Relaxed crystal structures

Pa2SnSb3 (P-4m2), relaxed in r2SCAN:
{"group": "P-4m2", "cell": {"a": 4.311, "c": 8.803}, "sites": [["Pa", "2g", 0, 0.5, 0.2788], ["Sn", "1a", 0, 0, 0], ["Sb", "1b", 0.5, 0.5, 0], ["Sb", "2g", 0, 0.5, 0.6388]]}

Na3Au2Sn (Fmm2), relaxed in r2SCAN:
{"group": "Fmm2", "cell": {"a": 5.764, "b": 9.703, "c": 10}, "sites": [["Na", "4a", 0, 0, 0], ["Na", "8c", 0, 0.1633, 0.3498], ["Au", "8b", 0.25, 0.25, 0.1051], ["Sn", "4a", 0, 0, 0.6586]]}

Na3Au2Sn (Fd-3m), relaxed in r2SCAN:
{"group": "Fd-3m", "origin": 2, "cell": {"a": 13.135}, "sites": [["Na", "48f", 0.3247, 0.125, 0.125], ["Au", "32e", 0.2856, 0.2856, 0.2856], ["Sn", "16d", 0.5, 0.5, 0.5]]}

V5Sn (Cmmm), relaxed in r2SCAN:
{"group": "Cmmm", "cell": {"a": 4.355, "b": 12.629, "c": 3.191}, "sites": [["V", "2a", 0, 0, 0], ["V", "4i", 0, 0.319, 0], ["V", "4j", 0, 0.163, 0.5], ["Sn", "2c", 0.5, 0, 0.5]]}

V5Sn (Cmmm), relaxed in PBEsol:
{"group": "Cmmm", "cell": {"a": 4.325, "b": 12.421, "c": 3.157}, "sites": [["V", "2a", 0, 0, 0], ["V", "4i", 0, 0.3171, 0], ["V", "4j", 0, 0.163, 0.5], ["Sn", "2c", 0.5, 0, 0.5]]}

TlSn2Te3 (Immm), relaxed in r2SCAN:
{"group": "Immm", "cell": {"a": 4.493, "b": 6.305, "c": 13.806}, "sites": [["Tl", "2a", 0, 0, 0], ["Sn", "4i", 0, 0, 0.3337], ["Te", "2d", 0.5, 0, 0.5], ["Te", "4j", 0.5, 0, 0.1788]]}

TlSn2Te3 (P-3m1), relaxed in r2SCAN:
{"group": "P-3m1", "cell": {"a": 4.433, "c": 11.61}, "sites": [["Tl", "1a", 0, 0, 0], ["Te", "2d", "1/3", "2/3", 0.1915], ["Sn", "2d", "1/3", "2/3", 0.6616], ["Te", "1b", 0, 0, 0.5]]}

AuTl2Sn3 (P-3m1), relaxed in r2SCAN:
{"group": "P-3m1", "cell": {"a": 4.169, "c": 11.247}, "sites": [["Au", "1a", 0, 0, 0], ["Sn", "2d", "1/3", "2/3", 0.1215], ["Tl", "2d", "1/3", "2/3", 0.6836], ["Sn", "1b", 0, 0, 0.5]]}
